Relaxed structures: Pm-3m BaSnO3(100) on Amm2 KNbO3(100)

2 cells of BaSnO3(100) on 2 of KNbO3(100), with [01-1] along [010]; the film is strained by −2.2% and −2.5% in the plane and +1.7% along its normal. The learned potential PET-MAD placed the film on the substrate, for up to three pairs of terminations. DFT then relaxed up to 6 Å on each side of the interface, with the rest of the substrate held and the rest of the film rigid, and the same atoms of each slab alone.

The interface (10 Ba, 10 K, 10 Nb, 60 O and 10 Sn atoms), relaxed in r2SCAN+rVV10:
100
Lattice="-4.0121 4.025 0 -4.038 -4.025 0 0 0 56" pbc="T T F"
K -3.964 0.061 7.497
O -5.939 2.098 7.594
Nb -2.054 -2.048 9.348
O -4.005 -1.91 9.469
O -5.933 0.022 9.473
O -1.949 0.147 9.488
O -3.867 2.069 9.489
Nb -2.005 2.011 9.76
O -5.977 -1.949 11.602
K -8.046 0.001 11.555
K -4.016 0.008 11.582
O -5.964 2.078 11.659
Nb -2.086 -2.08 13.602
O -3.967 -1.966 13.602
O -5.991 0.064 13.602
O -1.966 0.064 13.602
Nb -2.074 1.945 13.602
O -3.954 2.059 13.602
O -5.982 -1.951 15.585
O -1.957 -1.951 15.585
K -4.038 -0.013 15.585
K -0.013 -0.013 15.585
Nb -2.086 -2.08 17.568
O -3.967 -1.966 17.568
O -5.991 0.064 17.568
O -1.966 0.064 17.568
Nb -2.074 1.945 17.568
O -3.954 2.059 17.568
O -5.982 -1.951 19.55
O -1.957 -1.951 19.55
K -4.038 -0.013 19.55
K -0.013 -0.013 19.55
Nb -2.086 -2.08 21.533
O -3.967 -1.966 21.533
O -5.991 0.064 21.533
O -1.966 0.064 21.533
Nb -2.074 1.945 21.533
O -3.954 2.059 21.533
O -5.982 -1.95 23.512
O -1.954 -1.947 23.521
K -4.033 -4.019 23.555
K -4.028 -0.002 23.577
Nb -2.03 -2.024 25.371
O -3.886 -1.939 25.584
O -1.907 0.047 25.601
O -5.965 0.146 25.583
O -3.972 2.118 25.601
Nb -2.053 1.967 25.684
O -5.952 -1.919 27.49
K -3.952 -3.937 27.703
Sn -5.931 -1.897 29.59
O -3.901 -1.939 29.636
O -5.954 0.134 29.635
O -1.877 0.094 29.65
O -3.927 2.164 29.65
Sn -1.91 -1.9 29.779
Ba -3.927 -3.911 31.727
O -5.928 -1.893 31.703
Ba -3.912 0.116 31.694
O -1.911 -1.902 31.79
Sn -5.931 -1.896 33.821
O -3.92 -1.882 33.834
O -5.937 0.114 33.835
O -1.888 0.117 33.83
O -3.905 2.114 33.83
Sn -1.907 -1.897 33.857
Ba -3.925 -3.909 35.926
O -5.931 -1.896 35.926
O -1.906 -1.896 35.926
Ba -3.912 0.116 35.926
Sn -5.931 -1.896 38.023
O -3.919 -1.896 38.023
Sn -1.906 -1.896 38.023
O -5.925 0.116 38.023
O -1.9 0.116 38.023
O -3.906 2.129 38.023
Ba -3.925 -3.909 40.121
O -5.931 -1.896 40.121
O -1.906 -1.896 40.121
Ba -3.912 0.116 40.121
Sn -5.931 -1.896 42.218
O -3.919 -1.896 42.218
Sn -1.906 -1.896 42.218
O -5.925 0.116 42.218
O -1.9 0.116 42.218
O -3.906 2.129 42.218
Ba -3.927 -3.911 44.288
O -5.932 -1.896 44.31
O -1.907 -1.896 44.31
Ba -3.914 0.114 44.288
Sn -5.931 -1.898 46.414
O -3.919 -1.898 46.396
Sn -1.906 -1.898 46.414
O -5.925 0.114 46.396
O -1.9 0.114 46.396
O -3.906 2.127 46.396
Ba -3.925 -3.91 48.394
Ba -3.912 0.115 48.394
O -5.934 -1.898 48.482
O -1.909 -1.898 48.482

The strained slab of Pm-3m BaSnO3(100) alone (10 Ba, 30 O and 10 Sn atoms), relaxed in r2SCAN+rVV10:
50
Lattice="-4.0121 4.025 0 -4.038 -4.025 0 0 0 32" pbc="T T F"
O -3.912 -1.976 6.59
Sn -5.925 -1.886 6.636
Sn -1.899 -1.886 6.636
O -5.829 0.126 6.591
O -1.983 0.126 6.59
O -3.899 2.228 6.59
Ba -3.918 -3.899 8.64
Ba -3.905 0.126 8.64
O -5.925 -1.887 8.682
O -1.899 -1.886 8.682
Sn -5.924 -1.886 10.777
Sn -1.899 -1.886 10.777
O -3.911 -1.824 10.768
O -5.979 0.127 10.768
O -1.831 0.126 10.769
O -3.899 2.077 10.769
Ba -3.918 -3.898 12.864
O -5.924 -1.886 12.864
O -1.899 -1.886 12.864
Ba -3.905 0.127 12.864
Sn -5.924 -1.886 14.961
O -3.912 -1.886 14.961
Sn -1.899 -1.886 14.961
O -5.918 0.127 14.961
O -1.893 0.127 14.961
O -3.899 2.139 14.961
Ba -3.918 -3.898 17.058
O -5.924 -1.886 17.058
O -1.899 -1.886 17.058
Ba -3.905 0.127 17.058
Sn -5.924 -1.886 19.156
O -3.912 -1.886 19.156
Sn -1.899 -1.886 19.156
O -5.918 0.127 19.156
O -1.893 0.127 19.156
O -3.899 2.139 19.156
Ba -3.92 -3.9 21.226
O -5.925 -1.885 21.248
O -1.9 -1.885 21.248
Ba -3.907 0.125 21.226
O -3.912 -1.887 23.334
O -5.918 0.125 23.334
O -1.893 0.125 23.334
O -3.899 2.138 23.334
Sn -5.924 -1.887 23.352
Sn -1.899 -1.887 23.352
Ba -3.918 -3.9 25.332
Ba -3.905 0.125 25.332
O -5.927 -1.888 25.419
O -1.902 -1.888 25.419

The interface (10 Ba, 10 K, 10 Nb, 60 O and 10 Sn atoms), relaxed in r2SCAN+rVV10:
100
Lattice="-4.0121 4.025 0 -4.038 -4.025 0 0 0 56" pbc="T T F"
K -3.964 0.061 7.217
O -5.939 2.098 7.314
Nb -2.054 -2.048 9.068
O -4.005 -1.91 9.189
O -5.933 0.022 9.192
O -1.949 0.147 9.208
O -3.867 2.069 9.209
Nb -2.005 2.011 9.48
O -5.977 -1.949 11.322
K -8.046 0.001 11.275
K -4.016 0.008 11.302
O -5.964 2.078 11.379
Nb -2.086 -2.08 13.322
O -3.967 -1.966 13.322
O -5.991 0.064 13.322
O -1.966 0.064 13.322
Nb -2.074 1.945 13.322
O -3.954 2.059 13.322
O -5.982 -1.951 15.305
O -1.957 -1.951 15.305
K -4.038 -0.013 15.305
K -0.013 -0.013 15.305
Nb -2.086 -2.08 17.287
O -3.967 -1.966 17.287
O -5.991 0.064 17.287
O -1.966 0.064 17.287
Nb -2.074 1.945 17.287
O -3.954 2.059 17.287
O -5.982 -1.951 19.27
O -1.957 -1.951 19.27
K -4.038 -0.013 19.27
K -0.013 -0.013 19.27
Nb -2.086 -2.08 21.253
O -3.967 -1.966 21.253
O -5.991 0.064 21.253
O -1.966 0.064 21.253
Nb -2.074 1.945 21.253
O -3.954 2.059 21.253
O -5.98 -1.948 23.222
O -1.957 -1.948 23.25
K -4.033 -4.019 23.271
K -4.028 -0.002 23.297
Nb -2.024 -2.015 25.089
O -3.888 -1.948 25.345
O -5.975 0.146 25.344
O -1.912 0.029 25.367
O -3.992 2.116 25.366
Nb -2.045 1.977 25.459
O -5.95 -1.914 27.232
K -3.976 -3.955 27.332
O -3.958 -3.899 29.94
Ba -5.96 -1.883 29.997
O -3.946 0.135 29.988
Ba -1.942 -1.884 30.106
Sn -3.959 -3.896 32.035
Sn -3.946 0.131 32.031
O -3.825 -1.888 32.058
O -5.964 0.023 32.056
O -1.928 0.238 32.056
O -4.069 2.148 32.065
O -3.959 -3.893 34.145
O -3.946 0.129 34.138
Ba -5.965 -1.882 34.152
Ba -1.94 -1.882 34.164
Sn -3.959 -3.894 36.233
O -3.953 -1.882 36.233
O -5.959 0.131 36.233
Sn -3.946 0.131 36.233
O -1.933 0.131 36.233
O -3.94 2.143 36.233
O -3.959 -3.894 38.331
Ba -5.965 -1.882 38.331
Ba -1.94 -1.882 38.331
O -3.946 0.131 38.331
Sn -3.959 -3.894 40.428
O -3.953 -1.882 40.428
O -5.959 0.131 40.428
Sn -3.946 0.131 40.428
O -1.933 0.131 40.428
O -3.94 2.143 40.428
O -3.959 -3.894 42.525
Ba -5.965 -1.882 42.525
Ba -1.94 -1.882 42.525
O -3.946 0.131 42.525
Sn -3.959 -3.896 44.611
O -3.951 -1.883 44.617
O -5.958 0.13 44.618
Sn -3.946 0.129 44.611
O -1.933 0.13 44.618
O -3.938 2.142 44.617
O -3.959 -3.896 46.704
O -3.946 0.129 46.704
Ba -5.966 -1.885 46.755
Ba -1.941 -1.885 46.755
Sn -3.96 -3.896 48.757
O -3.951 -1.884 48.801
O -5.959 0.128 48.8
Sn -3.947 0.129 48.757
O -1.934 0.128 48.8
O -3.938 2.141 48.801

The strained slab of Pm-3m BaSnO3(100) alone (10 Ba, 30 O and 10 Sn atoms), relaxed in r2SCAN+rVV10:
50
Lattice="-4.0121 4.025 0 -4.038 -4.025 0 0 0 32" pbc="T T F"
O -3.961 -3.889 6.582
O -3.947 0.136 6.582
Ba -5.966 -1.877 6.653
Ba -1.941 -1.877 6.653
Sn -3.96 -3.889 8.646
Sn -3.947 0.136 8.646
O -3.741 -1.878 8.669
O -5.96 -0.077 8.669
O -1.934 0.348 8.67
O -4.154 2.148 8.67
O -3.96 -3.888 10.759
Ba -5.966 -1.876 10.784
Ba -1.941 -1.876 10.784
O -3.948 0.136 10.759
Sn -3.96 -3.888 12.855
O -3.954 -1.876 12.855
O -5.96 0.137 12.855
Sn -3.947 0.137 12.855
O -1.935 0.137 12.855
O -3.941 2.149 12.855
O -3.96 -3.888 14.952
Ba -5.966 -1.876 14.952
Ba -1.941 -1.876 14.952
O -3.947 0.137 14.952
Sn -3.96 -3.888 17.05
O -3.954 -1.876 17.05
O -5.96 0.137 17.05
Sn -3.947 0.137 17.05
O -1.935 0.137 17.05
O -3.941 2.149 17.05
O -3.96 -3.888 19.147
Ba -5.966 -1.876 19.147
Ba -1.941 -1.876 19.147
O -3.947 0.137 19.147
Sn -3.96 -3.89 21.233
O -3.952 -1.877 21.239
O -5.959 0.137 21.24
Sn -3.947 0.135 21.233
O -1.934 0.137 21.24
O -3.939 2.148 21.239
O -3.96 -3.89 23.326
O -3.947 0.135 23.326
Ba -5.967 -1.879 23.377
Ba -1.942 -1.879 23.377
Sn -3.961 -3.89 25.379
O -3.952 -1.878 25.422
O -5.96 0.134 25.422
Sn -3.948 0.135 25.379
O -1.935 0.134 25.422
O -3.939 2.147 25.422
